Relaxed surfaces of Y3NiPt (P21/m)

Miller indices refer to the conventional cell with roughly a = 7.5 Å, b = 4.0 Å, c = 8.3 Å, beta = 109.0°. A slab's termination, or an adsorbate's site, needn't be the most stable one. Unless it was free, the lattice is the bulk crystal's, which may come from another functional.

A (001) slab (4 Ni, 4 Pt and 12 Y atoms), relaxed in r2SCAN:
20
Lattice="3.9828 0 0 0 7.6494 0 0 0 29.6316" pbc="T T F"
Y 2.987 7.195 7.745
Y 0.996 2.536 8.846
Pt 2.987 4.677 9.124
Ni 2.987 0.89 10.122
Y 0.996 6.291 10.339
Ni 0.996 1.405 11.423
Y 2.987 3.582 11.747
Y 2.987 7.627 12.908
Pt 0.996 5.351 13.227
Y 0.996 2.475 14.357
Y 2.987 5.174 15.275
Pt 2.987 2.298 16.404
Y 0.996 0.023 16.723
Y 0.996 4.067 17.885
Ni 2.987 6.244 18.209
Y 2.987 1.359 19.293
Ni 0.996 6.759 19.509
Pt 0.996 2.972 20.508
Y 2.987 5.113 20.785
Y 0.996 0.454 21.887

A (101) slab (6 Ni, 6 Pt and 18 Y atoms), relaxed in r2SCAN:
30
Lattice="3.9828 0 0 0 12.7083 0 0 0 28.6988" pbc="T T F"
Y 0.996 1.621 8.042
Y 0.996 8.966 8.575
Y 0.996 5.332 8.77
Ni 2.987 3.201 9.139
Pt 0.996 11.784 9.767
Pt 2.987 7.375 9.878
Ni 0.996 3.028 10.426
Y 2.987 0.922 10.754
Y 2.987 10.249 11.016
Y 2.987 4.804 11.712
Y 0.996 7.768 12.193
Y 0.996 2.305 13.214
Y 0.996 11.631 13.554
Ni 2.987 9.523 13.712
Pt 0.996 5.275 13.97
Pt 2.987 0.823 14.729
Ni 0.996 9.283 14.987
Y 2.987 7.175 15.144
Y 2.987 3.794 15.484
Y 2.987 11.039 16.506
Y 0.996 1.294 16.987
Y 0.996 8.558 17.683
Y 0.996 5.176 17.945
Ni 2.987 3.07 18.272
Pt 0.996 11.431 18.821
Pt 2.987 7.023 18.932
Ni 0.996 2.898 19.559
Y 2.987 0.766 19.929
Y 2.987 9.841 20.124
Y 2.987 4.477 20.657

A (10-1) slab (4 Ni, 4 Pt and 12 Y atoms), relaxed in r2SCAN:
20
Lattice="3.9828 0 0 0 9.2501 0 0 0 26.0394" pbc="T T F"
Y 2.987 1.241 7.714
Pt 2.987 6.322 8.118
Y 0.996 4.249 8.32
Y 0.996 7.986 9.079
Ni 0.996 1.591 9.469
Ni 2.987 2.958 9.865
Y 2.987 5.804 10.844
Y 2.987 0.357 11.433
Y 0.996 3.203 11.935
Pt 0.996 7.567 12.075
Pt 2.987 2.387 13.965
Y 2.987 6.75 14.104
Y 0.996 0.346 14.606
Y 0.996 4.15 15.196
Ni 0.996 6.996 16.174
Ni 2.987 8.362 16.571
Y 2.987 1.968 16.961
Y 2.987 5.705 17.72
Pt 0.996 3.632 17.921
Y 0.996 8.713 18.325
